Relaxed structures: amorphous C44H20N18Si18 at 2.474 g/cm³

A learned potential made each cell by melting and quenching, and DFT then relaxed it at 0 K.

A cell of the glass, at a fixed density (C51H23N21Si21), relaxed in r2SCAN+rVV10:
116
Lattice="10.0662 0 0 0 10.0662 0 0 0 10.0662" pbc="T T T"
C 6.38 6.149 0.034
N 3.075 1.493 0.079
C 6.879 4.748 0.09
C 1.185 8.882 0.182
N 1.982 4.378 0.328
C 4.75 8.846 0.312
C 6.78 0.066 0.515
H 9.02 4.306 0.458
H 0.837 9.834 0.55
C 6.338 2.388 0.702
H 8.601 5.99 0.687
Si 4.108 0.429 0.82
C 6.02 3.695 0.828
C 2.269 8.312 0.792
C 8.248 4.965 0.855
N 3.974 5.955 0.931
H 1.143 1.596 1.049
H 6.179 6.654 0.968
C 5.88 1.071 1.259
H 9.507 10.06 1.401
H 5.273 4.031 1.528
H 9.556 3.205 1.817
C 0.809 1.586 2.093
Si 1.839 4.172 2.062
C 9.731 0.566 2.291
C 7.92 4.713 2.284
H 7.462 3.718 2.357
H 8.803 1.098 2.515
C 0.352 3.031 2.457
H 7.098 5.391 2.543
N 3.589 0.318 2.619
Si 2.824 8.711 2.562
Si 3.839 6.043 2.682
N 3.058 3.106 2.789
Si 5.377 0.839 3.041
N 2.133 5.662 2.965
Si 2.387 1.551 3.088
N 4.089 7.674 3.201
N 1.356 8.446 3.513
Si 8.869 4.699 3.825
N 4.816 5.08 3.794
Si 0.043 9.598 3.754
N 5.514 2.335 3.894
C 10.026 3.224 3.958
Si 4.199 3.468 4.02
N 9.635 6.27 4.003
N 6.016 9.618 3.952
Si 1.288 6.739 4.055
N 6.776 6.971 4.438
Si 5.362 8.059 4.362
H 0.849 3.571 4.511
N 8.646 8.969 4.456
N 8.096 1.575 4.625
Si 8.459 7.309 4.75
Si 7.411 0.015 4.929
C 2.02 1.161 4.927
C 9.544 2.038 4.867
N 7.466 4.359 4.852
C 0.492 0.845 4.986
Si 6.883 2.746 4.976
Si 6.129 5.453 4.962
H 2.499 0.18 5.088
C 3.277 3.283 5.642
H 9.512 2.495 5.857
C 2.016 6.862 5.856
H 0.274 0.387 5.961
C 2.465 2.176 5.966
N 4.784 7.791 5.991
H 1.782 7.9 6.144
C 3.039 4.528 6.281
N 6.494 0.068 6.48
N 5.45 5.352 6.545
C 9.2 7.234 6.511
H 9.883 8.088 6.48
C 6.152 2.539 6.613
C 1.18 5.896 6.602
Si 3.819 6.29 6.632
H 3.549 0.028 6.707
C 1.774 4.636 6.816
C 9.921 6.015 6.883
C 5.925 1.264 6.995
C 1.642 2.231 7.189
Si 5.484 8.819 7.195
C 1.098 3.545 7.339
C 9.24 4.973 7.543
C 8.158 7.458 7.458
Si 5.621 3.99 7.592
C 4.069 9.873 7.644
H 1.332 0.169 7.786
C 0.937 1.178 7.833
C 9.876 3.732 7.804
C 7.369 6.397 7.904
C 7.938 5.153 7.962
C 4.901 1.014 8.059
C 9.181 2.685 8.415
C 8.036 8.458 8.371
H 3.342 9.551 8.383
C 9.793 1.394 8.544
N 3.487 6.463 8.519
N 4.185 3.819 8.655
Si 3.752 2.2 8.85
C 7.179 4.202 8.754
C 6.585 8.355 8.845
H 5.481 0.719 8.945
H 0.424 7.326 8.927
C 9.212 9.06 8.946
C 7.929 2.958 8.97
C 6.536 6.865 8.981
C 9.005 0.397 9.211
C 0.305 8.36 9.243
Si 3.378 5.059 9.602
C 7.84 0.76 9.906
C 7.444 2.098 9.901
H 1.392 3.726 9.883
Si 3.673 7.436 10.011
C 6.098 9.056 10.033

A cell of the glass, at a fixed density (C51H23N21Si21), relaxed in r2SCAN+rVV10:
116
Lattice="10.0662 0 0 0 10.0662 0 0 0 10.0662" pbc="T T T"
N 2.726 2.433 0.046
C 0.284 5.1 0.009
H 2.634 3.455 0.149
C 7.853 1.702 0.49
C 8.155 3.035 0.847
Si 5.314 0.528 0.908
H 5.401 2.915 0.898
C 2.925 5.711 0.872
C 6.693 6.996 0.867
H 0.848 9.58 0.947
H 6.78 5.914 0.989
H 3.971 5.915 1.094
H 8.912 8.636 1.231
N 3.711 0.157 1.373
C 0.741 4.585 1.423
Si 3.3 1.801 1.517
N 5.184 2.197 1.584
C 2.325 4.714 1.553
Si 3.14 8.591 1.726
N 6.42 9.676 1.767
Si 7.905 0.509 1.916
C 0.617 9.56 2.011
C 0.173 3.284 2.085
H 0.726 6.593 2.141
C 9.199 9.147 2.174
H 0.714 0.545 2.283
C 8.645 3.259 2.281
Si 6.156 8.045 2.294
C 0.447 5.627 2.58
N 4.482 7.769 2.625
C 1.627 8.674 2.702
C 5.995 2.555 2.818
C 2.968 4.182 2.836
C 7.618 2.105 2.946
C 1.014 2.562 2.864
C 2.542 2.699 2.956
C 5.833 4.04 3.051
C 8.372 4.395 3.327
C 9.174 5.737 3.313
Si 8.845 7.629 3.336
C 4.415 4.595 3.493
H 4.97 0.777 3.629
C 6.933 4.567 3.713
N 7.149 7.741 3.688
Si 1.732 5.204 3.843
H 0.06 0.86 3.908
Si 4.234 6.615 3.907
C 5.406 1.699 4.042
C 0.57 1.813 4.086
C 2.888 2.14 4.298
C 7.737 1.895 4.409
N 2.584 6.598 4.387
Si 1.69 8.107 4.364
C 4.261 2.406 4.839
Si 9.252 2.885 4.815
C 1.822 1.602 4.918
C 4.392 3.966 4.899
N 9.944 7.755 4.947
C 6.593 1.396 4.957
N 0.774 4.606 5.118
C 6.68 5 5.078
Si 9.535 5.92 5.325
N 5.055 7.397 5.302
H 3.491 4.305 5.433
Si 6.802 7.489 5.355
N 2.535 8.976 5.635
C 5.551 4.515 5.685
H 4.311 2.025 5.867
C 7.655 5.788 5.889
N 7.617 8.8 6.19
Si 1.834 0.352 6.294
Si 4.088 8.432 6.26
Si 6.693 0.217 6.412
Si 9.372 8.69 6.409
N 0.072 0.174 6.51
N 9.491 2.941 6.528
Si 0.717 4.063 6.756
N 5.081 9.744 6.856
C 5.4 4.622 7.123
H 2.947 3.488 7.204
H 3.404 5.255 7.191
C 7.692 5.229 7.307
C 10.041 5.686 7.269
Si 9.352 1.471 7.384
N 7.672 1.047 7.618
N 2.012 3.362 7.569
N 2.711 0.772 7.791
C 6.654 4.5 7.827
C 4.269 4.957 7.761
H 2.941 6.968 7.765
N 3.632 7.71 7.763
C 10.042 7.951 7.995
C 8.889 5.273 8.051
C 0.483 6.72 8.205
Si 4.233 0.062 8.321
Si 1.908 2.045 8.658
N 0.22 1.794 8.802
H 4.194 5.051 8.836
H 7.058 6.904 8.834
C 3.616 8.44 8.942
Si 6.927 1.725 8.989
C 6.821 3.724 9.032
H 0.847 9.559 9.115
C 0.003 8.875 9.15
H 9.153 9.472 9.227
N 5.415 0.883 9.293
C 9.077 4.846 9.441
C 1.056 6.171 9.477
H 6.795 8.581 9.523
H 5.893 3.848 9.616
H 9.887 1.61 9.716
C 6.857 7.509 9.709
C 8.021 4.012 9.887
C 2.285 6.599 10.019
C 2.968 7.928 10.033
H 0.09 8.256 10.04

A cell of the glass, at a fixed density (C51H23N21Si21), relaxed in r2SCAN+rVV10:
116
Lattice="10.0662 0 0 0 10.0662 0 0 0 10.0662" pbc="T T T"
C 6.376 6.8 0.139
Si 0.037 5.991 0.296
H 9.625 8.384 0.299
C 3.407 0.442 0.427
C 0.531 7.874 0.405
C 5.809 0.716 0.516
C 4.913 8.614 0.472
H 4.336 2.32 0.575
N 1.151 4.669 0.619
Si 7.139 5.211 0.608
C 4.449 1.254 0.654
C 5.23 7.3 0.753
C 3.654 9.131 0.773
C 8.107 0.951 0.912
H 9.827 2.677 1.038
N 8.706 5.674 1.329
Si 4.389 4.709 1.429
C 2.744 8.336 1.421
C 6.911 0.491 1.485
C 4.33 6.514 1.493
C 1.295 8.536 1.533
N 6.111 4.289 1.689
C 0.039 1.938 1.792
C 9.152 0.948 1.857
C 3.131 7.066 1.853
Si 1.472 4.1 2.238
H 2.4 6.491 2.406
C 1.173 2.252 2.525
N 3.167 4.194 2.514
C 0.804 9.144 2.612
C 7.289 9.757 2.578
C 8.712 9.965 2.739
H 4.081 0.044 2.887
H 5.084 1.493 2.915
Si 9.03 5.911 3.014
C 9.512 8.93 3.078
C 1.891 1.293 3.327
H 8.128 2.223 3.297
Si 6.558 3.983 3.349
N 0.563 5.214 3.307
C 6.77 8.742 3.404
C 4.396 0.884 3.501
C 1.554 10.005 3.507
H 5.696 8.685 3.561
N 7.248 2.464 3.744
C 9.056 7.745 3.825
H 3.453 8.138 3.814
N 7.759 5.152 3.909
C 3.192 1.676 4.024
Si 3.51 3.502 4.019
C 7.59 7.901 4.123
H 4.975 0.497 4.334
N 5.112 4.031 4.312
H 4.951 6.904 4.512
C 3.178 8.584 4.768
C 1.883 9.261 4.777
Si 0.899 4.962 4.994
H 3.118 1.403 5.082
N 2.344 4.088 5.187
Si 0.368 7.96 5.334
Si 7.098 2.037 5.414
Si 8.102 4.838 5.595
C 5.032 7.162 5.579
H 5.951 1.18 5.678
N 9.657 4.056 5.66
Si 6.873 7.525 5.753
C 3.986 8.267 5.823
H 3.629 5.623 5.883
Si 5.243 4.157 6.049
N 0.915 6.425 6.017
N 8.528 1.326 6.068
Si 1.359 0.139 6.296
C 6.956 3.67 6.322
C 4.614 5.915 6.354
N 1.18 1.859 6.483
Si 9.662 2.546 6.532
N 7.861 6.307 6.535
N 7.04 9.033 6.494
N 9.974 9.193 6.477
Si 2.36 3.199 6.701
C 4.111 2.934 6.919
Si 8.444 9.881 6.95
C 3.414 8.487 7.135
H 6.257 9.344 7.061
H 3.328 0.454 7.586
C 2.628 9.667 7.571
C 4.063 6.203 7.657
C 4.978 2.375 7.804
Si 1.072 5.944 7.751
N 1.726 4.324 7.899
C 3.352 7.35 7.94
N 9.074 2.948 8.087
Si 7.389 3.331 8.094
C 6.088 2.149 8.342
Si 8.033 6.209 8.26
H 3.94 5.392 8.357
H 9.588 3.669 8.582
H 0.718 9.909 8.626
N 9.689 5.995 8.668
C 2.123 7.175 8.694
H 0.887 1.953 8.801
C 8.034 9.889 8.781
C 1.753 9.636 8.9
N 7.34 4.76 9.03
C 7.102 7.519 9.242
H 4.512 3.76 9.336
C 1.494 8.2 9.329
C 6.979 8.957 9.256
H 9.389 1.324 9.358
C 1.752 2.004 9.452
Si 2.171 3.817 9.536
C 8.504 0.784 9.635
C 2.224 0.768 9.752
H 6.221 1.457 9.869
N 3.818 4.174 9.958
C 5.888 9.442 9.971

A cell of the glass, at a fixed density (C51H23N21Si21), relaxed in r2SCAN+rVV10:
116
Lattice="10.0662 0 0 0 10.0662 0 0 0 10.0662" pbc="T T T"
Si 6.908 4.513 0.047
H 8.733 8.488 0.052
Si 3.239 1.908 0.173
Si 0.6 1.154 0.366
C 4.181 5.228 0.39
H 8.269 6.808 0.381
C 5.17 4.378 0.72
C 7.852 2.097 0.826
C 8.399 7.772 0.814
H 4.461 2.09 0.98
N 0.392 4.045 1.112
H 3.332 5.332 1.073
C 2.375 7.838 1.125
C 4.788 7.91 1.171
N 1.916 1.806 1.274
C 9.033 1.369 1.357
N 6.682 1.878 1.392
N 7.796 5.164 1.371
C 7.154 8.349 1.35
H 1.428 7.907 1.603
C 7.347 9.66 1.62
C 8.7 0.04 1.776
C 5.95 7.689 1.841
C 9.377 7.834 1.934
C 3.533 7.852 1.883
C 6.452 0.665 1.963
Si 9.433 5.099 1.957
Si 1.542 3.159 2.221
Si 4.744 3.422 2.254
C 9.602 9.164 2.355
C 9.969 6.745 2.551
N 3.066 3.87 2.751
C 5.437 0.587 2.856
Si 9.007 2.491 2.967
Si 7.277 5.058 3.008
C 6.014 7.342 3.249
C 0.618 9.431 3.194
C 4.81 1.776 3.334
N 5.932 4.125 3.338
H 5.186 9.709 3.301
H 0.946 0.383 3.383
H 2.821 1.041 3.355
N 8.821 4.238 3.365
C 3.674 7.982 3.379
N 0.548 2.561 3.545
C 0.758 7.027 3.64
C 1.268 8.356 3.754
C 7.062 6.624 3.878
N 7.785 2.029 4.05
C 4.937 7.779 4.038
C 3.576 1.358 4.087
Si 6.206 2.695 4.224
C 2.653 8.446 4.231
Si 2.868 4.05 4.484
H 8.023 9.493 4.522
H 3.874 0.466 4.613
N 1.321 4.761 4.6
C 1.18 6.158 4.712
Si 10.021 3.71 4.912
C 2.94 2.271 5.079
H 4.654 5.616 5.235
C 7.262 6.663 5.272
C 5.26 8.06 5.439
N 8.234 9.923 5.41
C 3.002 8.963 5.453
Si 8.249 1.536 5.635
C 4.037 4.855 5.73
C 1.372 6.747 5.923
C 5.964 2.973 5.999
C 9.079 4.869 6.025
C 6.485 7.606 6.016
N 9.784 2.251 6.109
C 8.204 5.901 6.116
H 0.954 7.737 6.067
C 4.261 8.834 6.079
N 2.581 1.858 6.238
C 4.93 3.845 6.5
Si 2.623 0.187 6.683
C 6.922 2.294 6.697
C 3.244 5.478 6.886
H 9.656 8.448 6.895
Si 8.432 9.229 6.923
H 9.537 4.651 7
C 2.072 6.183 7.025
N 4.192 9.607 7.244
C 7.073 8.031 7.319
Si 0.122 1.374 7.572
N 1.263 0.02 7.67
C 4.717 3.952 7.829
N 8.651 0.575 7.93
Si 8.095 6.522 7.85
H 3.661 7.584 8.04
H 6.392 8.482 8.021
C 3.938 5.115 8.093
H 6.135 5.621 8.287
Si 7.277 1.654 8.398
H 5.21 3.329 8.561
N 9.661 6.846 8.588
H 9.729 4.656 8.661
Si 1.282 6.456 8.728
N 7.015 5.598 8.799
H 9.623 7.823 8.868
Si 4.789 9.855 8.898
N 6.028 0.827 9.045
N 0.509 2.215 9.031
C 3.662 7.379 9.105
C 3.937 5.902 9.209
H 3.096 3.051 9.332
Si 1.806 9.604 9.276
H 5.748 7.618 9.435
N 3.293 0.39 9.523
H 1.549 5.22 9.469
Si 9.73 3.567 9.607
C 7.935 2.987 9.745
C 2.286 7.799 9.689
C 4.838 8.131 9.752

A cell of the glass, at a fixed density (C51H24N20Si20), relaxed in r2SCAN+rVV10:
115
Lattice="9.9747 0 0 0 9.9747 0 0 0 9.9747" pbc="T T T"
C 4.411 6.753 0.023
N 4.385 0.946 0.155
Si 8.048 1.048 0.178
C 1.136 1.358 0.2
C 1.018 9.942 0.168
Si 7.199 3.383 0.315
H 2.308 6.173 0.257
C 2.916 8.631 0.266
N 2.987 3.384 0.417
Si 5.52 9.642 0.37
Si 4.46 2.557 0.656
C 0.104 9.189 0.805
C 5.323 6.273 0.915
Si 7.209 6.289 0.931
N 0.438 3.907 0.958
N 8.89 9.828 1.081
Si 1.66 2.733 1.31
N 7.777 4.654 1.343
N 7.315 2.036 1.411
C 0.624 7.975 1.423
C 2.174 8.316 1.575
C 8.228 7.332 1.962
N 6.258 9.704 2.001
H 5.446 4.414 2.092
Si 9.31 4.411 2.148
H 3.865 5.167 2.099
C 4.934 5.372 2.052
H 2.015 5.965 2.082
C 9.687 7.133 2.071
Si 7.815 9 2.166
H 4.26 9.674 2.308
N 4.801 2.248 2.367
Si 6.283 1.409 2.613
H 0.436 0.051 2.789
C 2.487 8.802 2.818
N 2.004 2.379 2.966
C 0.091 5.956 2.991
C 1.6 5.821 3.085
H 6.405 6.512 3.183
C 3.596 9.728 3.152
C 5.39 6.155 3.308
H 4.794 7.067 3.349
Si 3.517 1.665 3.408
N 9.423 3.177 3.383
H 1.931 4.831 3.404
H 7.608 5.363 3.521
C 9.784 0.121 3.674
H 8.512 2.857 3.691
N 8.536 9.661 3.688
H 0.652 8.195 3.761
C 2.206 6.808 4.018
C 1.719 8.239 3.993
H 4.178 9.356 4.007
Si 0.824 2.57 4.241
N 6.689 1.463 4.378
C 8.075 5.765 4.403
C 9.415 6.022 4.371
C 5.187 5.273 4.503
C 3.27 6.49 4.772
C 0.169 0.866 4.892
C 3.887 5.166 4.942
N 3.928 2.203 4.99
Si 8.118 0.7 5.089
H 6.039 7.685 5.342
C 1.872 8.933 5.312
H 8.556 3.541 5.402
N 1.554 3.537 5.509
C 6.161 4.868 5.486
Si 5.548 2.144 5.6
C 7.316 5.713 5.576
C 3.889 7.559 5.576
C 0.066 6.216 5.702
H 1.033 6.708 5.73
C 1.134 0.04 5.787
Si 3.278 3.621 5.836
C 5.194 7.902 5.988
C 2.941 8.45 6.103
C 5.936 3.78 6.328
C 8.836 3.508 6.446
Si 0.479 4.403 6.563
C 9.151 6.714 6.75
N 7.93 0.499 6.755
C 7.843 6.27 6.775
H 8.054 4.05 6.965
C 1.291 0.358 7.184
N 5.494 1.468 7.223
H 0.41 8.312 7.209
C 5.454 8.535 7.249
Si 8.819 1.937 7.38
C 3.16 8.815 7.428
Si 6.468 0.106 7.639
N 3.588 3.6 7.603
C 0.543 1.391 7.741
C 9.784 7.599 7.756
Si 5.28 3.124 7.878
H 6.007 6.241 7.975
C 7.093 6.272 8.009
C 2.184 9.596 8.025
C 4.347 8.527 8.143
N 1.006 4.558 8.233
H 0.492 7.06 8.426
H 9.06 8.137 8.368
H 2.752 6.733 8.677
Si 2.727 4.357 8.898
C 0.923 1.938 8.964
C 8.396 2.6 9.085
H 8.834 6.166 9.132
C 7.748 6.25 9.178
N 6.869 0.058 9.302
H 3.812 0.791 9.304
Si 0.074 3.516 9.305
C 2.105 9.363 9.433
C 3.119 6.089 9.488
N 5.614 3.397 9.596
C 4.334 8.266 9.668

A cell of the glass, at a fixed density (C51H23N21Si21), relaxed in r2SCAN+rVV10:
116
Lattice="10.0662 0 0 0 10.0662 0 0 0 10.0662" pbc="T T T"
H 3.21 6.816 0.047
C 6.259 10.008 0.1
C 2.428 2.862 0.208
H 1.083 5.67 0.236
Si 6.553 6.999 0.349
C 7.108 5.237 0.458
Si 4.675 9.128 0.716
N 4.95 7.394 1.027
C 8.554 2.972 1.224
H 7.782 2.215 1.394
C 9.935 2.428 1.446
N 1.341 9.828 1.388
Si 7.525 9.746 1.504
H 2.019 7.204 1.631
C 7.557 7.922 1.581
Si 9.836 0.582 1.704
C 2.28 2.817 1.672
C 7.056 4.734 1.771
C 0.843 3.264 1.918
H 2.432 1.814 2.07
N 4.117 10.009 2.141
C 8.301 4.062 2.24
Si 4.12 6.317 2.175
Si 3.513 3.921 2.444
C 9.362 5.146 2.405
C 0.628 4.601 2.473
C 2.562 7.366 2.58
Si 2.559 9.308 2.592
N 6.801 0.725 2.791
N 4.897 2.922 2.833
C 7.888 7.248 2.807
C 9.14 6.423 2.855
Si 5.132 1.142 3.055
Si 5.945 4.316 3.157
C 1.535 5.221 3.321
N 9.516 0.609 3.442
C 0.144 7.177 3.528
N 5.023 5.702 3.571
C 1.589 6.709 3.648
C 8.194 3.299 3.694
H 5.452 8.424 3.688
Si 8.014 1.369 3.846
H 1.192 2.597 3.974
C 2.49 4.379 3.987
C 7.438 7.693 4.081
N 2.094 9.962 4.107
H 9.114 3.573 4.235
N 7.024 3.87 4.399
C 9.798 8.13 4.427
C 2.03 3.086 4.466
C 6.05 8.035 4.52
Si 0.419 9.817 4.557
H 3.109 4.865 4.721
N 4.803 0.741 4.764
C 8.495 7.804 5.022
Si 5.146 6.487 5.101
Si 3.144 0.694 5.23
C 2.012 7.057 5.18
H 1.963 8.135 5.202
C 2.78 2.44 5.348
H 6.089 8.812 5.275
N 7.539 0.945 5.507
H 3.608 3.011 5.777
C 3.417 6.709 5.873
N 0.174 0.523 6.064
Si 5.883 1.079 6.101
Si 6.785 4.033 6.098
H 8.874 4.952 6.128
H 9.963 2.959 6.221
C 0.994 6.484 6.179
N 6.131 5.654 6.317
C 8.576 7.354 6.334
Si 8.699 0.75 6.728
N 5.798 2.713 6.68
N 2.84 0.083 6.83
C 9.824 6.788 6.788
C 8.457 4.307 6.921
C 3.047 5.632 6.88
C 1.695 5.555 6.983
H 5.074 7.48 7.075
C 9.524 3.272 7.177
C 3.993 7.478 7.22
Si 1.342 0.815 7.272
Si 7.228 6.552 7.385
N 5.597 9.93 7.376
H 2.583 2.884 7.524
H 5.426 2.808 7.625
N 8.86 2.115 7.793
Si 3.94 9.262 7.783
C 1.704 2.476 8.029
N 8.445 9.632 8.003
C 8.317 5.248 8.14
C 9.694 5.991 8.103
C 3.724 6.202 8.103
C 0.601 3.591 8.156
C 0.937 5.101 8.166
H 4.678 5.762 8.422
Si 6.757 9.284 8.522
N 0.69 9.867 8.632
N 6.654 7.574 8.713
C 9.517 9.382 8.783
C 8.402 2.159 9.033
H 9.725 6.69 8.952
H 0.188 3.432 9.149
C 2.815 6.28 9.273
C 2.12 1.913 9.4
C 1.646 5.656 9.368
C 7.993 4.63 9.512
N 3.474 9.378 9.496
H 9.344 8.73 9.646
C 8.41 3.336 9.842
Si 1.959 0.117 9.878
C 5.381 2.419 9.896
H 5.124 3.452 9.864
H 2.558 3.87 9.888
C 5.832 1.299 9.997
